Relaxed crystal structures

Ti2Mo3N6 (P63/mcm), relaxed in r2SCAN:
{"group": "P6_3/mcm", "cell": {"a": 5.014, "c": 10.266}, "sites": [["Ti", "4d", "1/3", "2/3", 0], ["Mo", "6g", 0.6741, 0, 0.25], ["N", "12k", 0.3426, 0, 0.1236]]}

MoN2 (P-6m2), relaxed in r2SCAN:
{"group": "P-6m2", "cell": {"a": 2.906, "c": 3.876}, "sites": [["Mo", "1a", 0, 0, 0], ["N", "2h", "1/3", "2/3", 0.3205]]}

AlW6N9 (P63/mcm), relaxed in r2SCAN:
{"group": "P6_3/mcm", "cell": {"a": 4.954, "c": 15.827}, "sites": [["Al", "2b", 0, 0, 0], ["W", "12k", 0.6625, 0, 0.1599], ["N", "12k", 0.3172, 0, 0.0822], ["N", "6g", 0.3275, 0, 0.25]]}

WMo3N6 (P63/mcm), relaxed in r2SCAN:
{"group": "P6_3/mcm", "cell": {"a": 4.963, "c": 10.035}, "sites": [["W", "2b", 0, 0, 0], ["Mo", "6g", 0.6583, 0, 0.25], ["N", "12k", 0.3229, 0, 0.1233]]}

W3Mo2N6 (P63/mcm), relaxed in r2SCAN:
{"group": "P6_3/mcm", "cell": {"a": 4.907, "c": 11.113}, "sites": [["Mo", "4d", "1/3", "2/3", 0], ["W", "6g", 0.673, 0, 0.25], ["N", "12k", 0.3388, 0, 0.1329]]}

WRe2N3 (P4/mmm), relaxed in r2SCAN:
{"group": "P4/mmm", "cell": {"a": 4.06, "c": 4.049}, "sites": [["W", "1c", 0.5, 0.5, 0], ["Re", "2e", 0, 0.5, 0.5], ["N", "2f", 0, 0.5, 0], ["N", "1b", 0, 0, 0.5]]}

W3ReN8 (P-6m2), relaxed in r2SCAN:
{"group": "P-6m2", "cell": {"a": 5.819, "c": 3.889}, "sites": [["Re", "1a", 0, 0, 0], ["W", "3j", 0.501, 0.499, 0], ["N", "2i", "2/3", "1/3", 0.3178], ["N", "6n", 0.1665, 0.8335, 0.3182]]}

Ta2W9N18 (P-62m), relaxed in r2SCAN:
{"group": "P-62m", "cell": {"a": 5.021, "c": 14.152}, "sites": [["Ta", "2e", 0, 0, 0.1803], ["W", "3f", 0.6536, 0, 0], ["W", "6i", 0.3399, 0, 0.3613], ["N", "6i", 0.3224, 0, 0.0883], ["N", "6i", 0.6764, 0, 0.2748], ["N", "6i", 0.6715, 0, 0.4503]]}

W9Re2N18 (P-62m), relaxed in r2SCAN:
{"group": "P-62m", "cell": {"a": 5.001, "c": 13.866}, "sites": [["Re", "2e", 0, 0, 0.181], ["W", "3f", 0.6559, 0, 0], ["W", "6i", 0.3379, 0, 0.3581], ["N", "6i", 0.3212, 0, 0.0911], ["N", "6i", 0.6728, 0, 0.2688], ["N", "6i", 0.6687, 0, 0.4493]]}

Ta3W12ReN24 (P-31m), relaxed in r2SCAN:
{"group": "P-31m", "cell": {"a": 4.995, "c": 20.403}, "sites": [["Re", "1a", 0, 0, 0], ["Ta", "2e", 0, 0, 0.2491], ["Ta", "1b", 0, 0, 0.5], ["W", "6k", 0.6563, 0, 0.1212], ["W", "6k", 0.3461, 0, 0.3739], ["N", "6k", 0.3215, 0, 0.0592], ["N", "6k", 0.3238, 0, 0.183], ["N", "6k", 0.6769, 0, 0.3124], ["N", "6k", 0.6774, 0, 0.4352]]}

Ta3W12MoN24 (P-31m), relaxed in PBEsol:
{"group": "P-31m", "cell": {"a": 4.989, "c": 20.275}, "sites": [["Mo", "1a", 0, 0, 0], ["Ta", "2e", 0, 0, 0.2489], ["Ta", "1b", 0, 0, 0.5], ["W", "6k", 0.6562, 0, 0.1219], ["W", "6k", 0.345, 0, 0.374], ["N", "6k", 0.3254, 0, 0.0602], ["N", "6k", 0.3249, 0, 0.1835], ["N", "6k", 0.675, 0, 0.3125], ["N", "6k", 0.6755, 0, 0.4354]]}

W3MoN6 (P63/mcm), relaxed in PBEsol:
{"group": "P6_3/mcm", "cell": {"a": 4.969, "c": 9.938}, "sites": [["Mo", "2b", 0, 0, 0], ["W", "6g", 0.6579, 0, 0.25], ["N", "12k", 0.3267, 0, 0.123]]}

TaW2MoN6 (Cmcm), relaxed in PBEsol:
{"group": "Cmcm", "cell": {"a": 8.708, "b": 5.079, "c": 9.84}, "sites": [["Mo", "4a", 0, 0, 0], ["Ta", "4c", 0, 0.6542, 0.25], ["W", "8g", 0.3255, 0.675, 0.25], ["N", "8f", 0, 0.3192, 0.1236], ["N", "16h", 0.1639, 0.8438, 0.1234]]}

Ta3W12MoN24 (P-31m), relaxed in r2SCAN:
{"group": "P-31m", "cell": {"a": 5.003, "c": 20.412}, "sites": [["Mo", "1a", 0, 0, 0], ["Ta", "2e", 0, 0, 0.2488], ["Ta", "1b", 0, 0, 0.5], ["W", "6k", 0.6554, 0, 0.1221], ["W", "6k", 0.3465, 0, 0.3741], ["N", "6k", 0.3232, 0, 0.0606], ["N", "6k", 0.3232, 0, 0.1835], ["N", "6k", 0.6774, 0, 0.3128], ["N", "6k", 0.6777, 0, 0.4352]]}

Ta3W12MoN24 (Cm), relaxed in r2SCAN:
{"group": "Cm", "cell": {"a": 5.003, "b": 8.661, "c": 20.42, "beta": 90}, "sites": [["W", "2a", 0, 0, 0], ["Ta", "2a", 0.0005, 0, 0.2485], ["Ta", "2a", 0.0016, 0, 0.4992], ["Ta", "2a", 0.0019, 0, 0.7498], ["Mo", "2a", 0.6601, 0, 0.1216], ["W", "4b", 0.6769, 0.3279, 0.1219], ["W", "2a", 0.3472, 0, 0.8769], ["W", "4b", 0.8293, 0.1728, 0.877], ["W", "2a", 0.3476, 0, 0.3735], ["W", "4b", 0.8283, 0.1732, 0.3735], ["W", "2a", 0.6555, 0, 0.6252], ["W", "4b", 0.6748, 0.3269, 0.6252], ["N", "2a", 0.3225, 0, 0.0599], ["N", "4b", 0.8441, 0.1625, 0.0598], ["N", "2a", 0.3238, 0, 0.183], ["N", "4b", 0.8439, 0.163, 0.1829], ["N", "2a", 0.324, 0, 0.5641], ["N", "4b", 0.8404, 0.1612, 0.5641], ["N", "2a", 0.3249, 0, 0.6866], ["N", "4b", 0.8401, 0.1616, 0.6866], ["N", "2a", 0.6781, 0, 0.3121], ["N", "4b", 0.6628, 0.3386, 0.3122], ["N", "2a", 0.679, 0, 0.4346], ["N", "4b", 0.6627, 0.3387, 0.4347], ["N", "2a", 0.6795, 0, 0.816], ["N", "4b", 0.6631, 0.3387, 0.8159], ["N", "2a", 0.6797, 0, 0.939], ["N", "4b", 0.6626, 0.3395, 0.9388]]}

Ta3W12MoN24 (P63/mcm), relaxed in r2SCAN:
{"group": "P6_3/mcm", "cell": {"a": 4.997, "c": 41.248}, "sites": [["Mo", "2a", 0, 0, 0.25], ["Ta", "2b", 0, 0, 0], ["Ta", "4e", 0, 0, 0.1244], ["W", "12k", 0.3464, 0, 0.0624], ["W", "12k", 0.656, 0, 0.1873], ["N", "12k", 0.6776, 0, 0.0321], ["N", "12k", 0.6774, 0, 0.0927], ["N", "12k", 0.323, 0, 0.1568], ["N", "12k", 0.31, 0, 0.2174]]}
